Relaxed structures: amorphous As27Ge8Se50Te14.9

A learned potential made each cell by melting and quenching, and set its density. DFT then relaxed only the atoms.

A cell of the glass (As22Ge6Se40Te12), relaxed in r2SCAN-D3:
80
Lattice="13.6564 0 0 0 13.6564 0 0 0 13.6564" pbc="T T T"
As 3.04 7.25 0.219
As 12.907 11.183 0.255
As 10.085 1.736 0.363
Se 12.943 5.249 0.702
Te 9.512 12.893 0.783
As 8.24 2.607 1.737
Se 9.129 4.859 1.673
Te 4.799 5.982 1.712
Se 11.871 1.729 2.014
Te 2.039 2.908 1.967
Se 2.959 10.991 2.07
Ge 0.602 10.993 2.369
As 2.375 5.392 2.7
As 3.032 13.316 2.732
As 11.153 13.249 2.842
Se 0.215 8.68 2.864
Te 11.348 8.738 3.04
Te 5.455 0.015 3.499
Se 6.099 3.765 3.96
As 9.354 4.471 4.046
Se 9.306 0.23 4.225
Se 0.065 12.605 4.155
Se 11.686 5.135 4.339
Te 3.997 2.459 4.745
Se 8.297 6.443 4.919
Se 2.284 12.97 4.998
Te 2.689 5.096 5.217
As 6.053 5.679 5.432
Se 11.024 8.574 5.553
Se 13.632 2.036 5.777
As 10.88 10.951 5.826
Ge 12.027 3.744 6.22
As 10.447 0.504 6.345
Se 6.983 0.897 6.414
Se 3.377 9.035 6.5
Se 8.628 11.009 6.637
As 5.577 9.95 6.671
Se 9.978 2.78 6.988
Te 0.676 10.614 7.003
As 4.853 0.029 7.196
Se 6.402 4.439 7.527
As 1.312 2.565 7.735
As 8.51 13.213 7.682
Se 6.734 8.193 7.949
Se 12.063 11.321 7.932
Se 12.863 5.117 7.98
Se 5.47 11.642 8.403
Se 1.563 0.285 8.514
Se 3.171 6.033 8.698
Ge 5.529 6.252 8.707
Ge 2.842 8.348 8.724
Se 0.55 8.765 8.825
Se 10.653 8.479 9.143
Se 5.084 1.372 9.189
Se 13.259 3.217 9.297
Te 9.186 6.614 9.918
As 11.089 0.23 10.042
Se 9.182 1.754 10.191
As 2.971 1.111 10.307
Se 4.133 9.457 10.439
Se 9.658 11.919 10.468
Se 0.705 6.428 11.054
As 11.046 10.04 11.08
As 1.108 11.863 11.12
Te 10.775 4.892 11.438
Te 6.043 5.738 11.361
Se 3.369 12.696 11.447
Se 4.07 4.105 11.553
Te 7.629 0.739 12.018
Se 12.331 1.003 11.988
Ge 4.644 7.936 12.176
Se 7.562 10.32 12.238
As 12.407 6.653 12.477
Ge 2.251 5.346 12.561
Se 0.964 10.009 12.653
Se 9.603 9.158 12.766
As 0.309 13.248 12.993
As 0.766 3.606 13.426
Se 6.765 2.633 13.465
Se 6.078 9.183 13.623

A cell of the glass (As22Ge7Se41Te12), relaxed in r2SCAN-D3:
82
Lattice="13.7633 0 0 0 13.7633 0 0 0 13.7633" pbc="T T T"
Se 12.701 11.406 0.219
Te 9.747 0.352 0.265
Se 8.425 10.077 0.303
As 9.744 5.329 0.382
Se 2.061 8.674 0.616
As 5.93 13.556 0.747
Se 4.384 3.929 0.76
As 6.17 5.55 0.822
Se 1.14 6.523 0.752
As 7.591 1.62 1.168
Te 11.156 3.215 1.209
Se 11.631 8.17 1.151
Ge 2.818 5.289 1.945
Ge 11.455 10.386 2.014
Te 4.891 10.277 2.199
As 9.122 11.224 2.32
Se 8.808 5.58 2.602
As 4.748 0.777 2.746
As 2.779 8.904 2.944
Se 1.768 12.164 2.873
Se 12.45 0.181 3.08
Se 4.164 6.871 3.058
Se 1.425 3.902 3.265
As 10.915 4.665 3.434
Ge 4.049 12.323 3.521
Te 7.19 0.815 3.658
Se 8.619 9.289 3.664
Se 12.67 10.106 4.048
As 0.909 0.287 4.102
Ge 12.169 12.303 4.763
Se 9.882 3.209 5.03
Se 9.878 12.378 5.294
Ge 2.472 4.366 5.363
Se 4.824 3.963 5.464
As 9.765 9.993 5.717
As 13.339 6.718 5.842
Se 5.613 8.161 5.774
Se 4.476 12.106 5.867
Se 8.709 6.935 6.231
Se 0.093 13.063 6.217
Te 12.051 2.891 6.315
Te 3.677 9.719 6.274
Se 1.842 6.437 6.386
As 4.218 1.892 6.575
Se 1.852 2.387 6.626
Se 7.705 0.958 7.25
Se 12.392 5.226 7.42
Se 8.051 10.436 7.377
As 7.183 8.209 7.618
As 9.239 5.138 7.813
Se 6.897 4.763 8.33
Se 10.705 13.69 8.568
Ge 6.824 2.48 8.857
Se 4.483 2.256 8.991
As 8.415 13.525 9.255
Se 3.444 12.339 9.498
As 4.011 6.829 9.641
Se 1.686 4.345 9.71
As 4.454 10.142 9.687
Te 13.022 10.741 9.722
As 13.706 0.72 9.848
Se 9.466 6.322 9.905
As 11.759 7.006 9.883
Se 2.605 8.706 10.303
As 11.866 12.976 10.518
Se 12.231 2.516 10.559
Se 8.107 1.737 10.698
Se 6.032 7.385 10.863
As 5.311 13.04 10.933
Te 11.069 9.347 11.088
Se 3.318 5.179 11.222
Ge 0.01 4.121 11.34
Se 1.349 0.118 11.735
Se 5.499 10.8 11.792
Se 12.437 6 11.98
Te 8.404 12.195 12.566
Te 7.65 4.553 12.72
Se 4.44 0.594 12.799
Te 5.162 7.584 13.238
As 12.947 9.171 13.173
Se 1.116 3.478 13.362
Te 0.141 1.167 13.69

A cell of the glass (As22Ge6Se40Te12), relaxed in r2SCAN-D3:
80
Lattice="13.6564 0 0 0 13.6564 0 0 0 13.6564" pbc="T T T"
Se 11.157 8.845 0.011
Se 12.537 4.031 0.412
Te 4.116 8.424 0.586
Se 5.414 2.227 0.793
As 7.496 12.982 1.099
Se 9.444 2.556 1.275
Se 0.919 9.708 1.548
Te 6.441 7.247 1.629
As 11.17 10.376 1.857
Te 12.808 0.416 1.954
As 11.643 2.76 2.301
Se 5.816 11.786 2.408
Se 2.876 0.573 2.732
Te 2.664 6.568 2.902
Se 12.543 6.941 2.94
Se 2.175 4.075 3.017
As 12.954 9.298 3.241
Te 9.203 9.32 3.291
Se 5.796 4.29 3.39
As 5.167 0.202 3.486
As 5.201 6.579 3.872
Se 9.504 5.28 4.059
Se 2.982 9.29 4.783
As 11.151 6.826 4.904
Ge 2.239 0.097 4.961
Se 11.052 1.517 5.044
Se 5.161 3.083 5.32
Ge 2.824 3.683 5.273
Se 0.557 12.141 5.374
Se 9.943 10.408 5.536
Ge 10.4 3.728 5.625
As 1.476 7.596 5.564
Se 4.388 12.953 5.64
As 6.855 8.972 5.921
Se 1.432 1.985 6.162
Se 12.259 5.04 6.242
As 7.791 11.284 6.187
As 2.16 10.773 6.61
Te 3.096 5.812 6.768
As 9.644 0.779 6.929
Se 8.776 3.03 7.216
Se 8.426 7.873 7.416
Se 0.727 9.072 7.468
Se 5.108 8.844 7.624
Se 11.394 0.638 8.639
As 6.456 7.083 8.623
As 7.937 10.802 8.67
Te 1.706 12.785 9.138
Se 5.986 3.387 9.201
As 0.153 6.361 9.221
Se 10.291 10.626 9.151
As 11.395 4.322 9.444
Se 7.783 13.171 9.38
Te 3.452 3.44 9.459
Se 0.122 4.039 9.913
Se 4.141 12.48 9.855
Ge 10.057 12.841 10.005
Se 11.566 6.633 10.131
Te 4.658 10.145 10.658
As 8.269 5.678 10.88
Se 6.978 7.771 10.905
As 1.726 7.338 10.977
Se 10.103 2.982 11.091
Se 0.502 9.433 11.194
As 0.242 12.507 11.348
Se 3.276 1.884 11.45
As 6.648 3.888 11.513
Se 12.946 1.104 11.664
Se 4.846 5.23 12.295
Te 10.505 12.898 12.585
Te 6.148 0.38 12.794
Se 0.751 6.467 12.99
Se 9.152 6.017 13.098
Te 8.362 11.148 13.09
Ge 10.307 3.952 13.229
Se 4.706 10.68 13.221
Se 1.764 12.789 13.173
As 3.627 3.435 13.33
Ge 13.501 8.647 13.348
As 0.668 1.271 13.646

A cell of the glass (As22Ge7Se41Te12), relaxed in r2SCAN-D3:
82
Lattice="13.7633 0 0 0 13.7633 0 0 0 13.7633" pbc="T T T"
Se 11.62 0.609 0.076
Se 0.675 11.252 0.302
Se 7.719 3.959 0.681
As 4.209 5.716 0.795
As 7.89 6.365 0.94
Te 2.746 0.05 0.954
As 9.634 1.033 1.494
As 4.412 2.045 1.471
Se 4.5 7.978 1.633
Ge 0.86 5.161 1.741
Se 6.397 0.669 1.779
Se 9.17 12.412 1.901
Se 13.645 3.004 1.999
Se 0.857 8.66 2.263
Te 12.818 6.874 2.386
Te 9.777 8.889 2.61
Te 4.742 11.254 3.134
Te 1.142 0.271 3.194
Te 9.275 6.223 3.193
Ge 2.794 7.629 3.246
Se 2.466 5.284 3.518
Se 10.287 1.335 3.736
Te 5.829 13.654 4.105
Te 7.928 2.962 4.439
Se 1.375 11.79 4.472
As 8.577 10.049 4.608
As 12.757 11.642 4.858
Se 5.883 4.674 5.011
Se 6.926 8.389 5.019
Se 12.535 9.231 5.296
As 11.41 3.864 5.375
Se 3.335 8.419 5.418
As 5.146 10.006 5.411
Se 12.885 1.952 5.533
Te 10.397 9.485 6.597
As 9.373 3.17 6.691
As 0.725 3.339 6.655
Se 9.685 13.472 6.658
Se 4.082 2.078 6.925
Te 8.964 5.745 7.113
Se 13.128 12.363 7.116
As 5.545 4.008 7.236
Se 12.718 4.918 7.202
As 3.576 5.447 7.82
Se 7.432 11.038 7.856
As 7.663 13.451 7.965
As 10.999 12.171 8.176
Se 0.921 1.675 8.435
Se 1.056 8.05 8.449
Se 3.741 10.953 8.615
Se 4.936 7.23 8.692
As 3.237 1.939 9.169
Ge 3.187 8.735 9.222
As 11.353 2.401 9.293
As 10.096 6.127 9.451
As 5.899 10.694 9.697
Se 3.383 4.224 9.913
Se 8.182 7.453 9.973
Se 11.358 0.195 10.12
Se 7.177 3.604 10.343
As 13.489 3.409 10.427
Se 0.205 11.403 10.365
Ge 0.503 9.092 10.513
Te 8.437 13.438 10.509
Se 5.867 12.87 10.693
Te 9.684 3.826 11.024
As 10.979 9.872 11.188
Se 2.636 8.819 11.605
Se 12.501 8.08 11.701
Se 0.658 1.705 11.862
Ge 9.069 8.502 11.94
As 1.837 11.586 12.225
Ge 6.283 3.991 12.543
Se 12.417 4.538 12.456
Se 5.343 6.184 12.467
Se 4.695 2.24 12.827
Se 7.437 9.851 12.979
Se 9.841 6.716 13.31
Se 11.046 10.974 13.308
As 8.844 11.871 13.301
Se 2.04 5.593 13.498
Ge 12.947 2.516 13.558

A cell of the glass (As22Ge6Se40Te12), relaxed in r2SCAN-D3:
80
Lattice="13.6564 0 0 0 13.6564 0 0 0 13.6564" pbc="T T T"
Se 0.766 1.969 0.155
Se 10.178 3.867 0.258
Se 12.685 12.108 0.297
As 7.686 9.558 0.574
As 1.121 13.25 0.686
Se 0.568 8.987 1.252
Se 4.848 12.477 1.262
Te 10.182 9.547 1.594
As 11.433 13.294 1.974
Se 1.682 5.689 2.174
Se 5.328 4.212 2.3
As 2.504 7.973 2.265
Se 9.564 11.881 2.523
Se 8.114 1.974 2.611
As 10.258 4.402 2.602
Te 6.151 8.705 2.569
Se 11.911 6.192 2.707
Se 8.412 5.91 3.124
Ge 4.978 10.966 3.091
As 5.754 2.003 3.184
Ge 3.279 4.48 3.43
Se 2.237 2.308 3.566
Te 13.114 9.537 3.578
Se 2.712 11.048 3.813
Te 13.122 12.622 4.027
Se 6.285 12.375 4.494
As 9.848 7.18 4.593
As 1.9 8.913 4.569
Te 12.507 1.869 4.75
As 8.525 2.954 4.801
Se 12.958 5.496 4.763
Se 3.737 5.752 5.376
Se 6.316 2.294 5.577
As 8.943 10.112 5.569
Te 10.083 1.045 5.831
Te 2.575 1.383 5.9
As 10.808 5.24 5.93
Se 8.107 7.907 6.142
Se 11.234 9.751 6.309
Se 4.874 9.257 6.581
Ge 5.958 11.388 6.614
As 0.292 2.054 7.069
As 11.775 11.988 7.068
Se 0.469 11.599 7.245
Se 0.586 4.437 7.343
As 3.043 4.549 7.346
Se 8.147 11.327 7.531
Se 11.267 6.321 8
Se 4.481 12.446 8.122
Se 3.308 6.643 8.529
As 3.651 10.175 8.478
As 8.968 6.279 8.759
Se 9.088 0.937 9.456
Se 11.407 11.509 9.461
Se 5.961 2.802 9.713
As 0.119 11.271 9.69
Se 9.233 8.371 9.919
Se 2.248 2.22 10.085
Te 5.421 9.239 10.239
Te 13.242 8.814 10.305
As 6.923 0.661 10.427
Se 12.611 0.716 10.464
As 2.221 5.85 10.572
Se 8.966 4.949 10.857
Se 12.795 4.401 11.209
Ge 4.216 2.95 11.326
As 10.487 1.598 11.404
Ge 0.324 2.327 11.486
Te 1.865 8.201 11.71
Se 5.496 11.227 11.758
Ge 9.284 7.02 11.873
Se 4.001 5.239 12.033
Se 2.13 12.295 12.39
Se 9.821 13.557 12.853
Te 7.442 1.21 12.981
Se 4.674 1.565 13.091
Te 11.528 7.367 13.157
Se 7.38 7.386 13.265
As 12.354 4.865 13.508
As 3.804 10.878 13.459

A cell of the glass (As22Ge7Se41Te12), relaxed in r2SCAN-D3:
82
Lattice="13.7633 0 0 0 13.7633 0 0 0 13.7633" pbc="T T T"
Te 5.407 5.063 0.257
Ge 10.635 12.227 0.26
As 10.406 5.759 0.621
Se 12.438 0.004 0.709
Se 9.08 7.801 0.728
Ge 4.279 11.261 0.671
As 10.959 9.19 1.334
As 3.3 6.182 1.424
Te 13.44 3.907 1.468
Se 2.623 9.811 1.581
Se 3.442 2.12 1.658
Se 9.697 11.119 2.131
Se 9.622 2.841 2.247
Ge 2.167 4.109 2.158
As 7.17 2.524 2.257
Se 5.568 12.335 2.328
Te 1.838 0.52 2.711
Se 6.165 4.671 2.741
Se 6.251 8.665 2.886
Se 13.377 11.069 3.156
As 2.037 10.808 3.695
Te 9.352 6.376 3.795
As 5.184 10.526 3.936
Se 12.337 1.304 3.952
As 13.512 7.961 4.097
As 8.89 0.139 4.162
Se 6.942 1.592 4.483
As 10.147 2.185 4.523
Ge 7.466 7.871 4.741
Te 2.021 4.296 4.777
Se 1.914 8.763 4.938
Se 12.294 9.889 4.857
Se 4.011 2.789 5.22
As 2.588 0.89 5.293
Se 8.574 9.766 5.626
Se 6.767 11.283 5.639
Se 13.255 6.377 5.874
As 12.762 13.678 5.893
Se 9.738 5.261 6.072
Se 3.925 12.876 6.241
Se 6.155 6.66 6.315
Se 9.303 13.046 6.363
As 11.105 7.108 6.701
As 0.69 1.39 6.968
Te 4.484 8.376 7.064
As 10.88 0.869 7.241
Te 1.956 11.602 7.276
Se 3.015 4.263 8.346
Se 6.939 4.056 8.496
Se 12.846 9.755 8.551
Se 1.435 13.677 8.676
Se 6.902 12.904 8.844
As 11.346 6.555 9.13
Se 1.515 7.571 9.135
Te 9.015 7.767 9.143
Se 5.907 9.198 9.09
Se 10.617 4.247 9.243
Te 10.711 11.006 9.216
Se 11.255 13.503 9.316
Ge 4.952 3.934 9.73
As 5.297 11.384 9.863
Ge 2.3 5.579 10.195
As 8.52 4.16 10.449
As 6.998 0.77 10.592
As 0.109 8.855 10.621
Te 4.6 1.713 11.029
Se 1.837 10.477 11.015
Se 4.487 5.872 11.139
Se 8.345 6.427 11.227
Se 0.799 4.103 11.273
As 7.048 10.89 11.538
Te 13.372 13.632 12.112
Se 11.877 6.593 12.594
As 6.968 13.105 12.669
Se 9.304 13.707 12.725
Se 11.455 10.27 12.953
As 1.052 11.619 12.983
Se 3.13 12.887 13.122
Ge 0.079 5.39 13.154
Te 5.595 9.447 13.15
Se 8.843 4.324 13.393
Se 1.747 7.045 13.576
